Relaxed structures from a DFT study of an ordered monolayer of the alkene C8H3F5 (Si-H* + R-CH=CH2 → Si-CH2CH2R*, R = pentafluorophenyl) on Si(100)-(2×1), with one H on each dimer atom; 3.38 molecules per nm², 2 per cell

They can include metastable forms, forms that only their symmetry keeps from distorting, and reference structures, such as a clean host or a free molecule. Many lattices were held, and may come from another functional. Learned potentials proposed many of the starting structures, and made any amorphous part.

A free molecule (8 C, 5 F and 3 H atoms), relaxed in rev-vdW-DF2:
16
pbc="F F F"
C -0.257 0.001 -2.917
C 0.574 0.004 -1.861
C 0.229 0.001 -0.44
C -1.073 0 0.089
F -2.149 0 -0.735
C -1.33 -0.002 1.456
F -2.601 -0.003 1.909
C -0.273 -0.004 2.364
F -0.517 -0.006 3.687
C 1.036 -0.001 1.886
F 2.069 -0.002 2.754
C 1.264 0.001 0.515
F 2.555 0.003 0.1
H -1.34 -0.004 -2.831
H 0.162 0.004 -3.923
H 1.65 0.009 -2.051

A slab (16 C, 10 F, 18 H and 28 Si atoms), relaxed in rev-vdW-DF2 with the first 16 atoms held:
72
Lattice="5.4358 -5.4358 0 5.4358 5.4358 0 0 0 36" pbc="T T F"
H 3.521 -1.914 1
H 4.632 -0.804 1
H 0.806 0.806 1.006
H 6.239 0.804 1
H 1.912 1.912 1.006
H 7.35 1.914 1
H 3.524 3.523 1.006
H 4.63 4.63 1.006
Si 2.718 -2.718 1.928
Si 0 0 1.928
Si 5.436 0 1.928
Si 2.718 2.718 1.928
Si 4.077 -4.077 3.287
Si 1.359 -1.359 3.287
Si 6.795 -1.359 3.287
Si 4.077 1.359 3.287
Si 5.409 -2.695 4.659
Si 2.743 -0.022 4.659
Si 8.132 0.025 4.659
Si 5.458 2.692 4.66
Si 6.797 -4.074 5.946
Si 4.08 4.079 5.947
Si 4.074 -1.36 6.112
Si 6.794 1.356 6.114
Si 8.141 -2.699 7.277
Si 0.02 -0.013 7.276
Si 5.433 -0.003 7.526
Si 8.152 2.715 7.526
Si 6.862 -1.429 8.808
Si 9.592 1.266 8.755
Si 3.983 1.434 8.756
Si 6.724 4.143 8.806
Si 5.933 -3.248 10.013
Si 8.655 -0.486 10.034
Si 2.231 0.498 10.038
Si 4.906 3.213 10.009
H 5.51 -2.881 11.415
H 5.273 2.804 11.415
H 3.755 -0.579 11.674
H 7.707 1.084 11.719
C 2.904 0.12 11.785
C 8.297 0.151 11.796
H 9.275 0.447 12.219
H 3.339 1.067 12.159
H 6.543 -0.964 12.463
H 1.597 -1.454 12.553
H 8.072 -1.826 12.717
C 7.596 -0.832 12.757
C 1.907 -0.433 12.823
H 0.996 0.188 12.856
F 3.559 -2.559 13.796
F 5.731 1.037 13.864
C 2.547 -0.438 14.187
C 7.672 -0.309 14.167
C 3.381 -1.475 14.607
F 4.234 3.902 14.571
F 7.121 -3.711 14.667
C 6.77 0.636 14.654
C 8.736 -0.645 15.007
C 2.444 0.659 15.043
C 4.07 -1.442 15.816
C 6.903 1.221 15.911
F 4.878 -2.461 16.179
C 8.9 -0.085 16.271
C 3.114 0.73 16.262
F 6.021 2.15 16.336
C 3.934 -0.331 16.65
C 7.973 0.852 16.727
F 9.95 -0.424 17.044
F 2.993 1.815 17.051
F 4.608 -0.276 17.813
F 8.117 1.414 17.94

A slab (16 C, 10 F, 18 H and 28 Si atoms), relaxed in rev-vdW-DF2 with the first 16 atoms held:
72
Lattice="8.1537 -2.7179 0 5.4358 5.4358 0 0 0 36" pbc="T T F"
H 4.632 -0.804 1
H 0.806 0.806 1.006
H 6.239 0.804 1
H 1.912 1.912 1.006
H 7.35 1.914 1
H 3.523 3.524 1.006
H 8.957 3.522 1
H 4.63 4.63 1.006
Si 0 0 1.928
Si 5.436 0 1.928
Si 2.718 2.718 1.928
Si 8.154 2.718 1.928
Si 6.795 -1.359 3.287
Si 4.077 1.359 3.287
Si 9.513 1.359 3.287
Si 6.795 4.077 3.287
Si 8.128 0.024 4.648
Si 2.743 -0.028 4.654
Si 5.457 2.698 4.656
Si 10.851 2.743 4.651
Si 9.506 -1.364 5.927
Si 12.241 1.377 5.942
Si 6.794 1.357 6.097
Si 9.514 4.069 6.104
Si 10.863 0.007 7.227
Si 8.164 -2.706 7.29
Si 5.445 -0.009 7.505
Si 8.15 2.709 7.512
Si 9.569 1.245 8.746
Si 3.986 1.435 8.703
Si 6.872 -1.426 8.799
Si 6.737 4.151 8.783
Si 2.252 0.505 10.003
Si 11.351 2.186 9.965
Si 4.916 3.209 9.954
Si 8.66 -0.511 10.06
H 10.944 2.508 11.379
H 5.261 2.814 11.362
H 3.889 -0.603 11.482
C 3.062 0.103 11.69
C 8.244 0.102 11.837
H 8.01 1.178 11.763
H 3.535 1.038 12.044
H 6.136 -0.388 12.066
H 9.172 0.034 12.434
H 7.212 -1.714 12.524
H 7.197 3.979 12.476
C 7.09 -0.621 12.57
C 2.148 -0.472 12.782
H 1.277 0.181 12.932
F 6.061 1.9 13.459
F 9.043 2.626 13.558
C 7.01 -0.207 14.023
C 2.864 -0.616 14.101
C 6.563 1.058 14.406
C 8.983 3.655 14.449
F 2.307 1.609 14.743
F 7.868 -2.298 14.787
C 2.896 0.418 15.039
C 7.468 -1.027 15.058
C 6.619 1.522 15.717
C 9.606 3.483 15.683
F 10.237 2.328 15.983
F 6.184 2.762 16.026
C 3.509 0.287 16.282
C 7.548 -0.599 16.382
C 4.138 -0.914 16.612
C 7.134 0.691 16.713
F 3.513 1.309 17.16
F 8.02 -1.421 17.338
F 4.737 -1.057 17.809
F 7.209 1.125 17.983

A slab (16 C, 10 F, 18 H and 28 Si atoms), relaxed in rev-vdW-DF2 with the first 16 atoms held:
72
Lattice="5.4358 -5.4358 0 5.4358 5.4358 0 0 0 36" pbc="T T F"
H 3.521 -1.914 1
H 4.632 -0.804 1
H 0.806 0.806 1.006
H 6.239 0.804 1
H 1.912 1.912 1.006
H 7.35 1.914 1
H 3.524 3.523 1.006
H 4.63 4.63 1.006
Si 2.718 -2.718 1.928
Si 0 0 1.928
Si 5.436 0 1.928
Si 2.718 2.718 1.928
Si 4.077 -4.077 3.287
Si 1.359 -1.359 3.287
Si 6.795 -1.359 3.287
Si 4.077 1.359 3.287
Si 5.407 -2.696 4.66
Si 2.736 -0.027 4.659
Si 8.136 0.027 4.659
Si 5.464 2.696 4.661
Si 6.781 -4.088 5.948
Si 4.091 4.09 5.949
Si 4.069 -1.363 6.114
Si 6.803 1.363 6.114
Si 8.153 -2.716 7.24
Si 0.002 0 7.318
Si 2.718 -2.719 7.548
Si 5.436 0 7.507
Si 6.867 -1.451 8.743
Si 4.004 1.452 8.737
Si 1.303 -1.276 8.829
Si 9.571 1.274 8.828
Si 5.961 -3.23 10.016
Si 8.604 -0.524 10.04
Si 2.271 0.523 10.036
Si 4.913 3.227 10.014
H 5.609 -2.803 11.421
H 5.267 2.799 11.419
H 3.898 -0.381 11.699
H 7.037 0.437 11.732
C 7.93 -0.212 11.801
C 2.971 0.216 11.788
H 7.57 -1.193 12.167
H 3.281 1.21 12.163
H 1.888 -1.512 12.555
H 9.143 1.433 12.556
H 9.911 -0.157 12.686
H 1.002 0.014 12.686
C 1.999 -0.44 12.783
C 8.953 0.372 12.791
F 4.14 -1.924 13.97
F 6.859 1.936 13.954
C 2.446 -0.272 14.212
C 8.515 0.25 14.227
F 6.255 -4.01 14.599
F 4.674 3.966 14.655
C 3.502 -1.006 14.75
C 7.49 1.034 14.757
C 9.107 -0.663 15.101
C 1.85 0.664 15.059
C 3.939 -0.844 16.062
C 7.078 0.94 16.083
C 8.723 -0.787 16.435
C 2.261 0.857 16.376
F 4.964 -1.582 16.541
F 6.082 1.723 16.551
C 7.698 0.02 16.93
C 3.316 0.097 16.882
F 7.084 -3.667 17.156
F 3.899 3.762 17.245
F 3.732 0.273 18.147
F 7.303 -0.093 18.209
